Relaxed structures from a DFT study of P on Ge's site at the Lomer edge dislocation in Ge (Fd-3m)

They can include metastable forms and reference structures, such as a clean host or a free molecule. Learned potentials proposed many of the starting structures, and made any amorphous part.

The defect in the dipole's cell (Ge559P, charge -1), relaxed in r2SCAN:
560
Lattice="19.962 -20.1924 -2.0262 19.9653 20.1924 1.9898 0 0 16.0607" pbc="T T T"
Ge 20.057 -18.039 -0.017
Ge 22.159 -16.59 -0.02
Ge 18.181 -16.549 -0.014
Ge 20.497 -12.271 -0.016
Ge 24.511 -12.274 -0.021
Ge 16.592 -12.212 -0.01
Ge 12.642 -12.107 -0.019
Ge 10.642 -10.765 -0.012
Ge 14.654 -10.782 -0.022
Ge 18.566 -10.793 -0.014
Ge 22.509 -10.823 -0.019
Ge 26.578 -10.848 -0.024
Ge 8.648 -6.771 -0.006
Ge 12.647 -6.77 -0.01
Ge 16.526 -6.608 -0.012
Ge 20.406 -6.496 -0.016
Ge 24.437 -6.458 -0.021
Ge 28.559 -6.312 -0.025
Ge 32.654 -6.309 -0.03
Ge 10.646 -5.474 -0.009
Ge 6.782 -5.264 -0.007
Ge 14.514 -5.263 -0.011
Ge 18.368 -5.061 -0.014
Ge 22.348 -5.038 -0.019
Ge 26.405 -4.958 -0.022
Ge 34.809 -4.955 -0.033
Ge 30.606 -4.776 -0.026
Ge 9.403 -1.31 -0.008
Ge 11.897 -1.309 -0.009
Ge 1.606 -0.75 0
Ge 5.635 -0.823 -0.004
Ge 15.664 -0.823 -0.014
Ge 19.687 -0.753 -0.017
Ge 23.713 -0.701 -0.019
Ge 37.497 -0.696 -0.037
Ge 27.811 -0.55 -0.037
Ge 33.393 -0.547 -0.042
Ge 19.687 -19.444 1.99
Ge 22.344 -15.157 1.989
Ge 18.367 -15.132 1.994
Ge 20.404 -13.697 1.991
Ge 24.435 -13.738 1.986
Ge 16.525 -13.585 1.996
Ge 10.645 -9.43 1.998
Ge 14.658 -9.437 1.989
Ge 18.566 -9.399 1.993
Ge 22.51 -9.371 1.989
Ge 26.578 -9.347 1.983
Ge 30.607 -9.336 1.98
Ge 8.63 -8.107 1.999
Ge 12.659 -8.106 1.995
Ge 16.586 -7.989 1.991
Ge 20.499 -7.923 1.991
Ge 24.513 -7.921 1.986
Ge 28.587 -7.825 1.982
Ge 10.649 -4.173 2
Ge 6.871 -3.902 2.001
Ge 14.43 -3.901 1.997
Ge 18.184 -3.646 1.994
Ge 22.162 -3.607 1.987
Ge 26.266 -3.492 1.981
Ge 34.946 -3.487 1.97
Ge 30.604 -3.237 1.977
Ge 8.876 -2.599 2
Ge 12.423 -2.6 1.998
Ge 5.189 -2.22 2.003
Ge 16.113 -2.219 1.995
Ge 20.061 -2.156 1.991
Ge 24.072 -2.11 1.99
Ge 37.144 -2.109 1.971
Ge 28.237 -1.958 1.979
Ge 32.97 -1.959 1.973
Ge 8.279 1.971 2.002
Ge 13.02 1.97 1.996
Ge 4.111 2.111 2.008
Ge 17.18 2.112 1.989
Ge 21.185 2.153 1.989
Ge 25.128 2.217 1.987
Ge 36.075 2.219 1.979
Ge 28.818 2.596 1.99
Ge 32.389 2.595 1.988
Ge 10.649 3.242 1.999
Ge 6.307 3.496 2.004
Ge 14.988 3.501 1.994
Ge 19.088 3.609 1.991
Ge 23.059 3.646 1.988
Ge 26.812 3.898 1.988
Ge 34.393 3.899 1.984
Ge 30.604 4.152 1.971
Ge 8.626 7.825 2.001
Ge 12.667 7.827 1.996
Ge 16.741 7.924 1.992
Ge 20.752 7.926 1.987
Ge 24.658 7.981 1.987
Ge 28.61 8.084 1.974
Ge 10.646 9.337 1.999
Ge 14.675 9.349 1.995
Ge 18.742 9.375 1.989
Ge 22.685 9.402 1.986
Ge 26.596 9.408 1.974
Ge 24.735 13.584 1.985
Ge 16.82 13.742 1.993
Ge 20.854 13.7 1.989
Ge 22.894 15.132 1.987
Ge 18.912 15.158 1.991
Ge 20.058 -18.038 3.998
Ge 22.16 -16.59 3.995
Ge 18.181 -16.55 4
Ge 20.499 -12.269 3.999
Ge 24.512 -12.273 3.994
Ge 16.592 -12.212 4.002
Ge 12.656 -12.091 4.005
Ge 10.642 -10.767 4.006
Ge 14.662 -10.771 4.003
Ge 18.566 -10.794 4.001
Ge 22.511 -10.821 3.997
Ge 26.578 -10.847 3.991
Ge 8.648 -6.776 4.008
Ge 12.647 -6.774 4.004
Ge 16.52 -6.617 4.002
Ge 20.406 -6.496 3.998
Ge 24.438 -6.455 3.991
Ge 28.559 -6.31 3.989
Ge 32.653 -6.307 3.984
Ge 10.646 -5.478 4.006
Ge 6.783 -5.267 4.008
Ge 14.512 -5.266 4.003
Ge 18.363 -5.067 4
Ge 22.348 -5.037 3.996
Ge 26.407 -4.953 3.99
Ge 34.807 -4.951 3.979
Ge 30.606 -4.773 3.986
Ge 9.403 -1.31 4.007
Ge 11.897 -1.308 4.005
Ge 5.637 -0.823 4.011
Ge 15.663 -0.823 4.001
Ge 19.686 -0.752 3.997
Ge 1.607 -0.749 4.014
Ge 23.711 -0.7 3.997
Ge 37.498 -0.695 3.979
Ge 27.812 -0.557 3.992
Ge 33.393 -0.555 3.987
Ge 7.867 0.555 4.009
Ge 13.434 0.557 4.004
Ge 3.761 0.695 4.015
Ge 17.536 0.7 3.997
Ge 21.562 0.752 3.997
Ge 25.583 0.824 3.994
Ge 35.623 0.823 3.985
Ge 29.355 1.303 3.994
Ge 31.85 1.305 3.992
Ge 10.648 4.776 4.007
Ge 6.444 4.957 4.012
Ge 14.849 4.96 4.001
Ge 18.902 5.039 3.997
Ge 22.877 5.062 3.994
Ge 26.733 5.264 3.994
Ge 34.477 5.265 3.989
Ge 30.606 5.476 3.98
Ge 8.6 6.31 4.009
Ge 12.694 6.313 4.004
Ge 16.815 6.461 4
Ge 20.842 6.5 3.996
Ge 24.719 6.607 3.993
Ge 28.603 6.764 3.99
Ge 32.607 6.766 3.987
Ge 14.676 10.85 4.003
Ge 18.745 10.827 3.997
Ge 22.689 10.796 3.994
Ge 26.598 10.754 3.985
Ge 24.67 12.204 3.988
Ge 16.742 12.277 3.999
Ge 20.757 12.273 3.995
Ge 12.666 12.369 4.004
Ge 23.081 16.548 3.996
Ge 19.098 16.592 3.998
Ge 21.203 18.036 3.997
Ge 19.688 -19.445 6.004
Ge 22.344 -15.157 6.004
Ge 18.367 -15.132 6.007
Ge 20.404 -13.697 6.006
Ge 24.435 -13.738 6.001
Ge 16.525 -13.585 6.009
Ge 10.645 -9.429 6.014
Ge 14.658 -9.437 6.017
Ge 18.567 -9.398 6.008
Ge 22.512 -9.368 6.005
Ge 26.578 -9.346 5.999
Ge 30.607 -9.334 5.995
Ge 8.63 -8.107 6.017
Ge 12.659 -8.105 6.013
Ge 16.586 -7.988 6.014
Ge 20.5 -7.922 6.007
Ge 24.515 -7.917 6.002
Ge 28.587 -7.823 5.998
Ge 10.649 -4.173 6.013
Ge 6.871 -3.903 6.015
Ge 14.43 -3.901 6.011
Ge 18.184 -3.646 6.006
Ge 22.161 -3.608 6.003
Ge 26.262 -3.498 6
Ge 34.949 -3.493 5.99
Ge 30.604 -3.241 5.995
Ge 8.876 -2.599 6.014
Ge 12.423 -2.6 6.012
Ge 5.189 -2.221 6.018
Ge 16.112 -2.219 6.009
Ge 20.061 -2.156 6.004
Ge 24.071 -2.111 6.005
Ge 37.145 -2.111 5.986
Ge 28.232 -1.971 5.998
Ge 32.974 -1.971 5.992
Ge 8.279 1.971 6.017
Ge 13.02 1.97 6.011
Ge 4.112 2.111 6.023
Ge 17.179 2.112 6.004
Ge 21.185 2.154 6.004
Ge 25.13 2.219 5.999
Ge 36.073 2.22 5.991
Ge 28.826 2.601 5.997
Ge 32.381 2.6 5.995
Ge 10.649 3.241 6.014
Ge 6.307 3.496 6.019
Ge 14.988 3.501 6.009
Ge 19.088 3.609 6.006
Ge 23.06 3.645 6.002
Ge 26.816 3.897 5.998
Ge 34.388 3.899 5.994
Ge 30.604 4.167 5.996
Ge 8.626 7.825 6.016
Ge 12.667 7.827 6.012
Ge 16.74 7.924 6.007
Ge 20.75 7.927 6.003
Ge 24.658 7.98 6
Ge 28.595 8.101 5.997
Ge 10.646 9.338 6.014
Ge 14.675 9.35 6.011
Ge 18.74 9.377 6.005
Ge 22.684 9.4 6.001
Ge 26.587 9.42 5.999
Ge 24.74 13.575 5.999
Ge 16.818 13.744 6.006
Ge 20.854 13.7 6.003
Ge 22.898 15.126 6.001
Ge 18.912 15.159 6.005
Ge 20.057 -18.039 8.012
Ge 22.159 -16.59 8.01
Ge 18.181 -16.55 8.013
Ge 20.498 -12.27 8.014
Ge 24.511 -12.273 8.009
Ge 16.592 -12.211 8.015
Ge 12.642 -12.107 8.029
Ge 10.642 -10.765 8.025
Ge 14.654 -10.782 8.028
Ge 18.566 -10.793 8.015
Ge 22.51 -10.822 8.011
Ge 26.578 -10.848 8.006
Ge 8.648 -6.771 8.023
Ge 12.647 -6.769 8.019
Ge 16.526 -6.607 8.016
Ge 20.407 -6.495 8.014
Ge 24.439 -6.454 8.011
Ge 28.559 -6.31 8.006
Ge 32.653 -6.307 8.001
Ge 10.646 -5.474 8.021
Ge 6.782 -5.264 8.023
Ge 14.514 -5.263 8.019
Ge 18.368 -5.061 8.015
Ge 22.349 -5.036 8.012
Ge 26.408 -4.953 8.011
Ge 34.807 -4.95 8
Ge 30.606 -4.773 8.004
Ge 9.403 -1.31 8.021
Ge 11.897 -1.309 8.02
Ge 1.608 -0.75 8.029
Ge 5.637 -0.823 8.026
Ge 15.663 -0.823 8.016
Ge 19.685 -0.754 8.012
Ge 23.711 -0.7 8.012
Ge 37.498 -0.695 7.994
Ge 27.812 -0.557 8.004
Ge 33.393 -0.555 7.999
Ge 7.867 0.555 8.024
Ge 13.434 0.557 8.018
Ge 3.761 0.695 8.03
Ge 17.536 0.7 8.012
Ge 21.561 0.751 8.011
Ge 25.583 0.824 8.006
Ge 35.623 0.823 7.996
Ge 29.355 1.303 7.999
Ge 31.85 1.305 7.997
Ge 10.648 4.776 8.022
Ge 6.444 4.957 8.027
Ge 14.849 4.96 8.016
Ge 18.902 5.039 8.012
Ge 22.877 5.062 8.008
Ge 26.733 5.264 8.003
Ge 34.477 5.265 7.999
Ge 30.606 5.477 8.013
Ge 8.6 6.31 8.024
Ge 12.694 6.313 8.019
Ge 16.815 6.461 8.015
Ge 20.842 6.5 8.01
Ge 24.719 6.607 8.006
Ge 28.603 6.765 8.005
Ge 32.607 6.766 8.002
Ge 18.743 10.83 8.013
Ge 22.688 10.797 8.008
Ge 26.597 10.754 8.013
Ge 14.675 10.851 8.018
Ge 24.669 12.204 8.011
Ge 16.739 12.281 8.015
Ge 20.756 12.274 8.01
Ge 12.665 12.371 8.019
Ge 23.082 16.548 8.008
Ge 19.098 16.591 8.013
Ge 21.203 18.036 8.01
Ge 19.684 -19.444 10.019
Ge 22.343 -15.158 10.019
Ge 18.366 -15.134 10.022
Ge 20.404 -13.697 10.022
Ge 24.434 -13.738 10.016
Ge 16.533 -13.579 10.024
Ge 10.645 -9.422 10.028
Ge 14.665 -9.423 10.024
Ge 18.567 -9.397 10.023
Ge 22.511 -9.37 10.019
Ge 26.578 -9.347 10.014
Ge 30.607 -9.336 10.01
Ge 8.629 -8.102 10.031
Ge 12.66 -8.1 10.027
Ge 16.593 -7.98 10.023
Ge 20.501 -7.922 10.022
Ge 24.514 -7.92 10.017
Ge 28.587 -7.825 10.013
Ge 10.649 -4.172 10.029
Ge 6.871 -3.901 10.031
Ge 14.43 -3.899 10.026
Ge 18.185 -3.644 10.023
Ge 22.162 -3.607 10.019
Ge 26.266 -3.492 10.021
Ge 34.945 -3.487 10.01
Ge 30.604 -3.237 10.013
Ge 8.875 -2.597 10.03
Ge 12.423 -2.599 10.028
Ge 5.188 -2.219 10.033
Ge 16.113 -2.218 10.024
Ge 20.062 -2.154 10.021
Ge 24.072 -2.11 10.02
Ge 37.144 -2.109 10.001
Ge 28.237 -1.958 10.017
Ge 32.97 -1.958 10.011
Ge 8.279 1.97 10.032
Ge 13.02 1.97 10.026
Ge 4.111 2.111 10.038
Ge 17.18 2.112 10.019
Ge 21.185 2.153 10.018
Ge 25.128 2.217 10.012
Ge 36.075 2.218 10.004
Ge 28.818 2.596 10.003
Ge 32.389 2.596 10.001
Ge 10.649 3.241 10.029
Ge 6.307 3.496 10.034
Ge 14.988 3.501 10.024
Ge 19.088 3.609 10.02
Ge 23.059 3.645 10.015
Ge 26.812 3.898 10.008
Ge 34.393 3.9 10.004
Ge 30.603 4.152 10.021
Ge 8.626 7.825 10.031
Ge 12.667 7.827 10.027
Ge 16.741 7.924 10.022
Ge 20.752 7.926 10.017
Ge 24.657 7.981 10.012
Ge 28.609 8.084 10.021
Ge 10.646 9.338 10.029
Ge 14.675 9.35 10.026
Ge 18.741 9.376 10.019
Ge 22.684 9.402 10.015
Ge 26.596 9.409 10.024
Ge 24.735 13.585 10.013
Ge 16.818 13.745 10.025
Ge 20.853 13.701 10.018
Ge 22.893 15.133 10.016
Ge 18.911 15.16 10.021
Ge 20.04 -18.038 12.028
Ge 22.149 -16.59 12.026
Ge 18.159 -16.548 12.03
Ge 20.5 -12.27 12.029
Ge 24.512 -12.273 12.024
Ge 16.595 -12.21 12.033
Ge 12.661 -12.074 12.035
Ge 10.642 -10.758 12.037
Ge 14.672 -10.76 12.033
Ge 18.569 -10.792 12.031
Ge 22.511 -10.822 12.027
Ge 26.578 -10.848 12.021
Ge 8.648 -6.77 12.038
Ge 12.647 -6.768 12.035
Ge 16.526 -6.608 12.033
Ge 20.406 -6.496 12.029
Ge 24.437 -6.457 12.024
Ge 28.559 -6.312 12.02
Ge 32.654 -6.309 12.015
Ge 10.646 -5.474 12.037
Ge 6.781 -5.263 12.039
Ge 14.514 -5.262 12.034
Ge 18.368 -5.061 12.031
Ge 22.348 -5.037 12.027
Ge 26.405 -4.958 12.024
Ge 34.809 -4.955 12.012
Ge 30.606 -4.776 12.017
Ge 9.403 -1.309 12.037
Ge 11.898 -1.308 12.036
Ge 5.635 -0.823 12.042
Ge 15.664 -0.823 12.032
Ge 19.688 -0.752 12.028
Ge 1.605 -0.749 12.045
Ge 23.713 -0.701 12.028
Ge 37.497 -0.696 12.01
Ge 27.811 -0.55 12.033
Ge 33.394 -0.547 12.028
Ge 7.866 0.555 12.04
Ge 13.435 0.557 12.034
Ge 3.759 0.695 12.045
Ge 17.538 0.7 12.027
Ge 21.565 0.752 12.026
Ge 25.584 0.825 12.019
Ge 35.623 0.824 12.01
Ge 29.36 1.317 12.011
Ge 31.845 1.319 12.01
Ge 10.648 4.776 12.037
Ge 6.443 4.957 12.042
Ge 14.85 4.959 12.031
Ge 18.903 5.038 12.028
Ge 22.877 5.06 12.023
Ge 26.721 5.266 12.012
Ge 34.489 5.266 12.007
Ge 8.599 6.31 12.039
Ge 12.695 6.313 12.034
Ge 16.816 6.461 12.031
Ge 20.842 6.5 12.026
Ge 24.711 6.613 12.021
Ge 28.595 6.756 12.045
Ge 32.615 6.757 12.042
Ge 14.676 10.85 12.033
Ge 18.743 10.828 12.027
Ge 22.688 10.797 12.023
Ge 26.59 10.768 12.02
Ge 24.663 12.213 12.021
Ge 16.741 12.277 12.03
Ge 20.755 12.274 12.025
Ge 12.665 12.369 12.034
Ge 23.08 16.55 12.025
Ge 19.097 16.592 12.029
Ge 21.202 18.038 12.027
Ge 30.606 5.454 12.052
Ge 19.684 -19.445 14.036
Ge 22.343 -15.158 14.034
Ge 18.366 -15.134 14.039
Ge 20.403 -13.698 14.035
Ge 24.434 -13.738 14.031
Ge 16.532 -13.579 14.042
Ge 10.645 -9.422 14.045
Ge 14.665 -9.424 14.043
Ge 18.567 -9.398 14.039
Ge 22.511 -9.37 14.035
Ge 26.578 -9.347 14.029
Ge 30.607 -9.336 14.026
Ge 8.629 -8.102 14.046
Ge 12.66 -8.1 14.042
Ge 16.593 -7.98 14.041
Ge 20.5 -7.922 14.037
Ge 24.514 -7.921 14.032
Ge 28.587 -7.826 14.028
Ge 10.649 -4.172 14.045
Ge 6.871 -3.901 14.046
Ge 14.43 -3.899 14.042
Ge 18.185 -3.644 14.038
Ge 22.161 -3.608 14.034
Ge 26.261 -3.501 14.031
Ge 34.951 -3.495 14.021
Ge 30.604 -3.244 14.025
Ge 8.875 -2.597 14.045
Ge 12.423 -2.599 14.043
Ge 5.188 -2.22 14.049
Ge 16.113 -2.218 14.04
Ge 20.062 -2.155 14.036
Ge 24.071 -2.112 14.035
Ge 37.145 -2.112 14.017
Ge 28.234 -1.974 14.029
Ge 32.973 -1.974 14.023
Ge 8.277 1.97 14.048
Ge 13.023 1.97 14.042
Ge 17.188 2.112 14.035
Ge 21.203 2.154 14.034
Ge 25.161 2.215 14.03
Ge 36.044 2.216 14.022
Ge 28.854 2.63 14.026
Ge 32.353 2.63 14.025
Ge 10.649 3.242 14.045
Ge 6.302 3.496 14.049
Ge 14.992 3.501 14.039
Ge 19.099 3.609 14.036
Ge 23.082 3.647 14.032
Ge 26.827 3.925 14.028
Ge 34.378 3.926 14.024
P 30.604 4.159 14.026
Ge 8.626 7.825 14.046
Ge 12.667 7.827 14.042
Ge 16.74 7.924 14.037
Ge 20.75 7.927 14.032
Ge 24.655 7.983 14.03
Ge 28.59 8.117 14.028
Ge 10.646 9.337 14.044
Ge 14.675 9.349 14.041
Ge 18.74 9.376 14.035
Ge 22.682 9.403 14.031
Ge 26.578 9.431 14.029
Ge 24.735 13.584 14.03
Ge 16.82 13.742 14.038
Ge 20.854 13.701 14.034
Ge 22.894 15.132 14.032
Ge 18.911 15.159 14.036
Ge 4.104 2.111 14.053
Ge 13.434 0.557 16.05
Ge 17.538 0.7 16.043
Ge 21.564 0.751 16.043
Ge 25.584 0.825 16.041
Ge 35.623 0.824 16.032
Ge 29.36 1.317 16.042
Ge 31.845 1.319 16.04
Ge 14.85 4.959 16.046
Ge 18.904 5.038 16.043
Ge 22.878 5.06 16.039
Ge 26.721 5.265 16.046
Ge 34.489 5.266 16.041
Ge 30.606 5.455 16.002
Ge 12.695 6.312 16.049
Ge 16.816 6.461 16.045
Ge 20.842 6.5 16.04
Ge 24.712 6.613 16.039
Ge 28.595 6.755 16.011
Ge 32.615 6.757 16.008
Ge 14.676 10.85 16.048
Ge 18.744 10.827 16.043
Ge 22.688 10.797 16.039
Ge 26.59 10.767 16.039
Ge 24.663 12.213 16.039
Ge 16.741 12.277 16.045
Ge 20.755 12.274 16.041
Ge 12.665 12.369 16.05
Ge 23.081 16.55 16.04
Ge 19.098 16.59 16.044
Ge 21.202 18.037 16.042
Ge 7.866 0.555 16.055
Ge 3.759 0.695 16.061
Ge 10.648 4.776 16.052
Ge 6.443 4.957 16.057
Ge 8.599 6.31 16.054
